Relaxed structures from a DFT study of an O vacancy near the interface of amorphous HfO2 on amorphous SiO2

They can include metastable forms and reference structures, such as a clean host or a free molecule. Learned potentials proposed many of the starting structures, and made any amorphous part.

A reaction's end (HHf40O149Si35, charge +1), relaxed in HSE06:
225
Lattice="11 0 0 0 11 0 0 0 24.3671" pbc="T T T"
O 7.029 3.677 0.077
Hf 8.033 7.342 0.143
Si 7.992 2.369 0.18
Hf 3.321 10.753 0.224
O 1.19 3.262 0.573
O 0.81 8.736 0.574
O 7.032 1.251 0.922
Hf 4.329 7.592 0.882
O 9.297 2.793 1.093
Hf 10.595 4.608 1.146
O 6.238 8.016 1.19
O 1.65 0.249 1.3
O 9.038 8.708 1.39
Hf 7.257 10.078 1.433
Hf 10.825 10.386 1.383
O 8.722 5.839 1.534
O 3.994 0.892 1.879
O 3.482 9.288 1.861
O 9.001 0.117 2
Hf 2.232 2.091 2.066
O 0.653 5.839 2.302
O 4.159 3.387 2.526
O 3.444 6.702 2.471
Hf 5.644 1.958 2.69
O 0.141 1.357 2.943
O 5.858 10.79 2.915
O 7.372 2.999 2.991
O 0.19 9.09 3.002
Hf 9.225 1.856 3.101
O 9.815 4.087 3.245
Hf 7.913 4.947 3.232
Hf 1.632 7.599 3.231
O 7.51 9.063 3.247
O 1.498 3.42 3.422
Hf 9.333 8.246 3.388
Hf 3.728 10.452 3.491
O 5.997 5.496 3.648
Hf 4.024 5.093 3.671
O 2.535 0.991 3.921
Hf 0.387 4.946 4.334
O 8.141 0.551 4.384
O 8.349 6.647 4.364
O 10.905 7.066 4.405
O 2.772 8.748 4.449
O 5.316 1.701 4.613
O 2.191 5.959 4.587
Hf 6.709 10.04 4.754
Hf 1.119 1.935 5.002
O 9.976 2.254 5.206
O 4.731 10.149 5.181
O 3.907 3.908 5.335
O 9.24 9.086 5.292
O 7.643 4.398 5.474
O 6.189 8.176 5.498
O 4.492 6.314 5.559
Hf 6.556 6.212 5.701
O 0.305 0.123 5.76
O 1.283 3.847 5.825
Hf 9.241 0.273 6.045
O 10.156 5.236 6.036
Hf 4.136 8.376 6.116
Hf 9.827 7.247 6.2
Hf 4.463 2.216 6.336
O 2.463 1.65 6.62
Hf 9.057 3.55 6.608
Hf 2.753 5.16 6.574
H 7.42 10.505 6.569
O 8.234 1.713 7.084
O 8.058 6.773 7.07
O 0.448 8.011 7.116
O 2.771 9.752 7.334
Hf 0.801 10.037 7.344
O 3.155 7.03 7.432
O 5.026 0.549 7.479
O 5.882 2.962 7.628
O 9.73 10.348 7.79
O 3.411 3.719 7.949
O 5.087 8.772 7.889
O 10.975 3.038 8.008
O 1.257 5.5 8.022
O 5.828 5.803 8.095
Hf 6.715 1.171 8.405
Hf 1.832 2.268 8.492
O 8.765 4.224 8.51
O 0.86 0.498 8.735
Hf 1.692 7.393 8.79
Hf 4.048 10.344 8.908
Hf 7.798 6.063 8.966
Hf 10.826 4.635 9.228
O 9.8 6.494 9.248
Hf 5.082 4.087 9.255
Hf 4.915 7.396 9.336
O 3.379 1.293 9.449
O 0.443 8.951 9.511
O 3.199 8.511 9.637
O 6.127 10.502 9.593
O 8.462 1.268 9.677
O 6.95 7.651 9.782
Hf 10.047 10.908 9.759
O 3.798 5.815 9.926
O 5.999 2.27 10.051
O 6.854 4.701 10.234
O 1.385 3.54 10.262
O 1.08 6.285 10.491
O 9.077 9.321 10.634
Hf 7.995 3.038 10.655
O 9.864 3.766 10.927
Hf 10.418 7.717 10.866
O 3.979 3.654 11.01
Hf 7.066 9.378 11.008
O 10.814 0.927 11.202
O 3.895 10.595 11.232
O 5.132 8.358 11.268
Hf 4.157 1.673 11.394
Hf 2.592 5.091 11.47
Hf 0.287 2.647 11.917
O 8.971 6.686 11.854
O 7.379 10.934 12.142
Si 4.186 9.324 12.188
O 2.362 1.893 12.346
O 7.835 2.489 12.486
O 0.355 7.927 12.549
O 5.431 1.562 12.862
Si 6.998 1.208 13.048
O 1.064 4.376 12.973
O 3.506 5.932 12.998
O 7.272 8.23 12.963
O 2.935 8.727 13.006
Si 8.405 7.07 13.295
O 5.238 9.756 13.378
O 0.336 1.972 13.8
Si 1.845 1.447 13.861
O 1.939 10.874 13.98
O 7.729 5.862 14.112
Si 0.066 7.635 14.102
Si 6.18 8.69 14.14
O 9.675 4.192 14.265
O 9.463 7.808 14.276
Si 0.268 4.594 14.433
Si 4.343 6.063 14.369
O 5.379 7.33 14.398
Si 2.3 9.378 14.367
O 7.418 0.921 14.576
O 5.081 4.633 14.591
O 0.453 6.177 14.63
O 2.821 2.159 14.901
O 0.971 8.674 14.924
Si 8.417 4.79 15.127
O 7.067 9.397 15.286
O 3.385 9.355 15.554
O 7.237 3.837 15.725
O 3.498 6.318 15.741
Si 7.675 10.865 15.749
O 0.73 3.925 15.823
Si 5.621 3.928 15.956
O 9.223 10.936 16.245
O 4.965 2.474 16.262
Si 3.418 2.022 16.396
O 9.119 5.512 16.385
O 0.321 1.47 16.842
O 3.12 0.544 16.941
Si 3.365 9.968 17.048
O 6.847 0.278 17.06
Si 0.914 2.978 17.119
O 5.082 4.833 17.204
Si 4.226 6.22 17.196
Si 10.027 0.685 17.449
O 2.517 2.955 17.365
O 5.354 7.349 17.448
O 4.785 9.828 17.714
Si 8.959 5.748 17.966
O 2.372 9.106 17.981
O 9.168 1.832 18.231
Si 6.175 10.383 18.199
O 3.113 6.511 18.332
O 7.662 6.591 18.254
O 0.182 3.489 18.475
O 10.237 6.556 18.507
Si 6.46 7.538 18.61
O 7.018 9.056 18.58
O 10.404 10.612 18.606
O 8.736 4.356 18.738
Si 2.611 7.897 19.042
Si 9.705 3.124 19.057
O 5.971 0.295 19.492
O 1.237 7.605 19.769
Si 10.694 7.239 19.887
O 5.908 7.12 20.076
Si 9.904 10.216 20.099
O 3.656 8.382 20.195
O 9.891 8.609 20.216
O 8.426 10.781 20.407
Si 7.023 0.518 20.675
O 9.67 2.892 20.673
O 7.205 2.1 20.821
O 10.484 6.178 21.102
Si 4.72 7.545 21.085
O 10.896 10.893 21.194
Si 8.362 2.866 21.633
O 3.935 6.267 21.689
O 7.805 4.328 22.015
O 6.342 10.944 22.01
O 5.395 8.474 22.255
Si 0.425 0.335 22.643
O 0.996 1.867 22.602
O 1.018 7.515 22.642
O 5.193 4.214 22.67
Si 10.655 6.582 22.66
O 2.589 4.106 22.783
Si 3.871 5.136 22.86
O 8.562 2.064 23.048
Si 6.133 9.713 22.991
O 1.728 10.289 22.965
O 9.405 7.438 23.143
Si 6.678 4.615 23.151
Si 1.965 2.803 23.518
O 6.765 6.139 23.588
Si 1.586 8.688 23.552
O 10.763 5.343 23.712
O 7.502 9.326 23.772
O 10.459 0.043 23.876
O 3.181 8.624 23.852
O 3.082 1.803 24.141
O 3.917 5.919 24.265
O 5.276 10.271 24.27

A reaction's end (HHf40O149Si35, charge +1), relaxed in HSE06:
225
Lattice="11 0 0 0 11 0 0 0 24.3671" pbc="T T T"
O 7.027 3.692 0.069
Hf 8.041 7.362 0.141
Si 7.982 2.379 0.172
Hf 3.319 10.754 0.229
O 0.805 8.72 0.54
O 1.192 3.261 0.569
O 7.026 1.269 0.935
Hf 4.342 7.599 0.894
O 9.298 2.809 1.066
Hf 10.603 4.624 1.126
O 6.251 8.024 1.221
O 1.633 0.249 1.281
Hf 10.819 10.363 1.34
O 9.042 8.718 1.399
O 8.729 5.85 1.516
Hf 7.26 10.088 1.473
O 3.984 0.891 1.887
O 3.464 9.284 1.871
O 9.024 0.139 1.955
Hf 2.223 2.08 2.067
O 0.684 5.835 2.279
O 4.174 3.389 2.533
O 3.461 6.7 2.476
Hf 5.654 1.959 2.694
O 5.845 10.8 2.929
O 0.157 1.381 2.951
O 7.371 3.031 2.98
O 0.21 9.098 2.982
Hf 9.238 1.886 3.056
O 9.825 4.109 3.21
Hf 7.92 4.968 3.218
Hf 1.643 7.604 3.216
O 7.552 9.134 3.297
O 1.521 3.421 3.421
Hf 9.345 8.278 3.4
Hf 3.742 10.452 3.501
Hf 4.034 5.089 3.675
O 6.005 5.515 3.656
O 2.528 0.974 3.93
O 8.142 0.61 4.314
Hf 0.409 4.934 4.306
O 8.361 6.666 4.362
O 10.925 7.058 4.373
O 2.776 8.738 4.457
O 5.318 1.693 4.621
O 2.203 5.952 4.588
Hf 6.682 10.071 4.838
Hf 1.093 1.915 4.994
O 9.969 2.298 5.167
O 4.697 10.167 5.232
O 3.91 3.905 5.347
O 9.303 9.08 5.313
O 7.655 4.421 5.474
O 6.181 8.187 5.516
O 4.497 6.31 5.565
Hf 6.557 6.217 5.701
O 0.252 0.123 5.796
O 1.288 3.83 5.819
Hf 9.148 0.336 5.978
O 10.186 5.23 6.008
Hf 4.127 8.359 6.112
Hf 9.836 7.219 6.158
Hf 4.439 2.195 6.327
O 2.425 1.622 6.623
Hf 9.08 3.573 6.595
Hf 2.74 5.145 6.571
O 8.294 1.752 7.113
O 8.074 6.795 7.072
O 0.417 7.996 7.128
Hf 0.777 10.006 7.334
O 3.123 7.026 7.415
O 2.705 9.738 7.382
O 4.93 0.557 7.54
O 5.886 2.921 7.595
H 8.762 9.621 7.741
O 9.541 10.197 7.826
O 5.047 8.756 7.9
O 10.962 3.072 7.997
O 3.391 3.678 7.951
O 1.251 5.491 8.039
O 5.83 5.791 8.075
Hf 6.728 1.081 8.305
Hf 1.794 2.261 8.466
O 8.766 4.24 8.502
O 0.636 0.527 8.655
Hf 1.681 7.388 8.79
Hf 4.032 10.323 8.947
Hf 7.791 6.05 8.955
Hf 5.084 4.045 9.228
Hf 10.809 4.635 9.247
O 9.786 6.49 9.279
Hf 4.91 7.374 9.341
O 3.228 1.22 9.485
O 0.426 8.966 9.512
O 6.119 10.469 9.592
O 8.452 1.228 9.678
O 3.187 8.475 9.661
O 6.946 7.639 9.783
O 3.794 5.79 9.909
Hf 10.04 10.93 9.865
O 5.953 2.231 10.032
O 6.837 4.677 10.214
O 1.359 3.533 10.273
O 1.077 6.289 10.505
Hf 7.948 2.998 10.636
O 9.057 9.3 10.639
O 9.831 3.715 10.919
Hf 10.417 7.711 10.883
O 3.963 3.633 10.983
Hf 7.045 9.363 11.021
O 3.904 10.571 11.237
O 10.812 0.881 11.305
O 5.126 8.328 11.281
Hf 4.142 1.661 11.38
Hf 2.595 5.081 11.456
Hf 0.276 2.661 11.937
O 8.99 6.677 11.889
O 7.377 10.928 12.142
Si 4.185 9.302 12.199
O 2.353 1.897 12.353
O 7.791 2.483 12.476
O 0.345 7.963 12.566
O 5.399 1.536 12.861
Si 6.969 1.196 13.046
O 1.049 4.376 12.97
O 3.508 5.914 12.99
O 7.276 8.223 12.979
O 2.932 8.72 13.021
Si 8.412 7.07 13.322
O 5.244 9.743 13.377
O 0.338 1.989 13.822
Si 1.843 1.448 13.869
O 1.923 10.873 13.979
O 7.729 5.865 14.137
Si 0.065 7.648 14.117
Si 6.179 8.68 14.151
O 9.671 4.187 14.265
O 9.462 7.816 14.305
Si 0.262 4.597 14.435
Si 4.339 6.052 14.367
O 5.373 7.322 14.4
Si 2.299 9.382 14.377
O 7.391 0.918 14.576
O 5.08 4.624 14.594
O 0.449 6.18 14.619
O 2.825 2.151 14.909
O 0.978 8.671 14.948
Si 8.417 4.78 15.136
O 7.059 9.396 15.297
O 3.393 9.373 15.556
O 7.235 3.83 15.733
O 3.49 6.311 15.736
O 0.734 3.938 15.826
Si 7.667 10.869 15.751
Si 5.619 3.926 15.962
O 9.22 10.954 16.229
O 4.964 2.473 16.274
Si 3.416 2.023 16.406
O 9.133 5.489 16.393
O 0.319 1.482 16.837
O 3.113 0.55 16.96
O 6.854 0.28 17.072
Si 0.913 2.989 17.12
Si 3.368 9.975 17.055
O 5.081 4.838 17.204
Si 4.217 6.221 17.193
Si 10.022 0.698 17.438
O 2.515 2.965 17.367
O 5.337 7.357 17.448
O 4.789 9.837 17.716
Si 8.953 5.749 17.969
O 2.375 9.105 17.978
O 9.166 1.845 18.225
O 7.641 6.581 18.224
Si 6.18 10.382 18.208
O 3.104 6.507 18.329
O 0.18 3.498 18.476
O 10.221 6.576 18.501
Si 6.453 7.536 18.603
O 7.021 9.051 18.577
O 10.393 10.618 18.588
O 8.736 4.367 18.759
Si 2.61 7.896 19.04
Si 9.705 3.13 19.061
O 5.974 0.285 19.507
O 1.232 7.61 19.76
Si 10.687 7.253 19.88
O 5.909 7.12 20.073
Si 9.909 10.23 20.089
O 3.657 8.383 20.19
O 9.89 8.624 20.213
O 8.436 10.797 20.413
Si 7.028 0.527 20.684
O 9.673 2.888 20.675
O 7.202 2.112 20.81
O 10.472 6.191 21.092
Si 4.726 7.556 21.085
O 10.923 10.906 21.164
Si 8.36 2.872 21.629
O 3.937 6.284 21.697
O 7.816 4.339 22.012
O 6.357 10.963 22.028
O 5.406 8.493 22.245
Si 0.446 0.337 22.618
O 1.016 1.87 22.591
Si 10.664 6.594 22.648
O 1.034 7.516 22.612
O 5.204 4.232 22.657
O 2.602 4.113 22.791
Si 3.88 5.148 22.864
O 1.746 10.287 22.948
O 8.543 2.061 23.041
Si 6.138 9.726 23.001
Si 6.687 4.634 23.143
O 9.424 7.455 23.149
Si 1.976 2.806 23.518
Si 1.6 8.684 23.53
O 6.776 6.158 23.579
O 10.777 5.35 23.691
O 10.466 0.035 23.837
O 7.502 9.336 23.789
O 3.19 8.622 23.855
O 3.089 1.803 24.143
O 3.936 5.927 24.271
O 5.27 10.271 24.277
